Relaxed structures from a DFT study of Se on S's site in free-standing monolayer MoSSe (Janus 2H)

They can include metastable forms and reference structures, such as a clean host or a free molecule. Learned potentials proposed many of the starting structures, and made any amorphous part.

A slab (Mo36S35Se37), relaxed in rev-vdW-DF2:
108
Lattice="19.416 0 0 -9.708 16.8147 0 0 0 19" pbc="T T F"
Se 3.233 1.869 7.803
Se 6.47 1.867 7.787
Se 9.706 1.868 7.78
Se 12.944 1.868 7.78
Se 16.183 1.869 7.797
Se -1.617 4.669 7.798
Se 1.616 4.669 7.801
Se 4.852 4.67 7.788
Se 8.088 4.67 7.781
Se 11.325 4.67 7.779
Se 14.563 4.671 7.784
Se -3.236 7.474 7.782
Se 0 7.47 7.788
Se 3.235 7.473 7.783
Se 6.471 7.472 7.78
Se 9.708 7.473 7.778
Se 12.944 7.473 7.779
Se -4.854 10.277 7.781
Se -1.618 10.276 7.781
Se 1.617 10.276 7.78
Se 4.854 10.276 7.778
Se 8.091 10.275 7.779
Se 11.326 10.276 7.78
Se -6.471 13.079 7.786
Se -3.237 13.08 7.784
Se -0.001 13.079 7.78
Se 3.236 13.079 7.778
Se 6.473 13.078 7.781
Se 9.71 13.079 7.786
Se -8.09 15.884 7.804
Se -4.858 15.883 7.793
Se -1.621 15.881 7.784
Se 1.617 15.881 7.779
Se 4.858 15.882 7.785
Se 8.094 15.883 7.798
Se 0 1.87 7.851
Mo 3.241 -0.002 9.51
Mo 6.474 -0.001 9.495
Mo 9.708 -0.001 9.488
Mo 12.942 -0.001 9.488
Mo 1.638 2.816 9.524
Mo 4.86 2.803 9.499
Mo 8.091 2.802 9.49
Mo 11.324 2.802 9.486
Mo 14.555 2.803 9.492
Mo 17.776 2.816 9.521
Mo -3.241 5.612 9.494
Mo -0.001 5.611 9.504
Mo 3.239 5.612 9.497
Mo 6.473 5.606 9.489
Mo 9.708 5.605 9.486
Mo 12.942 5.606 9.487
Mo -4.855 8.409 9.487
Mo -1.619 8.411 9.491
Mo 1.618 8.411 9.49
Mo 4.855 8.41 9.487
Mo 8.09 8.407 9.485
Mo 11.326 8.407 9.485
Mo -6.471 11.208 9.489
Mo -3.236 11.21 9.489
Mo 0 11.211 9.487
Mo 3.236 11.211 9.485
Mo 6.472 11.208 9.486
Mo 9.708 11.207 9.488
Mo -8.087 14.006 9.498
Mo -4.852 14.01 9.495
Mo -1.617 14.012 9.49
Mo 1.618 14.012 9.486
Mo 4.853 14.01 9.487
Mo 8.087 14.006 9.494
Mo 6.468 16.812 9.501
Mo 9.708 16.792 9.523
S 3.258 1.869 11.044
S 6.48 1.868 11.029
S 9.709 1.868 11.022
S 12.936 1.867 11.022
S 16.154 1.866 11.037
S -1.63 4.694 11.039
S 1.626 4.694 11.041
S 4.86 4.676 11.028
S 8.092 4.672 11.022
S 11.324 4.671 11.019
S 14.555 4.674 11.024
S -3.24 7.481 11.025
S 0 7.485 11.029
S 3.239 7.483 11.025
S 6.474 7.476 11.021
S 9.708 7.473 11.019
S 12.942 7.474 11.02
S -4.854 10.275 11.022
S -1.617 10.279 11.023
S 1.619 10.28 11.022
S 4.854 10.277 11.02
S 8.089 10.273 11.02
S 11.326 10.272 11.021
S -6.468 13.071 11.028
S -3.233 13.076 11.025
S 0.002 13.078 11.021
S 3.235 13.077 11.02
S 6.467 13.071 11.023
S 9.707 13.07 11.027
S -8.077 15.861 11.042
S -4.845 15.875 11.034
S -1.614 15.879 11.025
S 1.617 15.879 11.021
S 4.846 15.875 11.025
S 8.076 15.862 11.038
Se -0.002 1.87 11.222
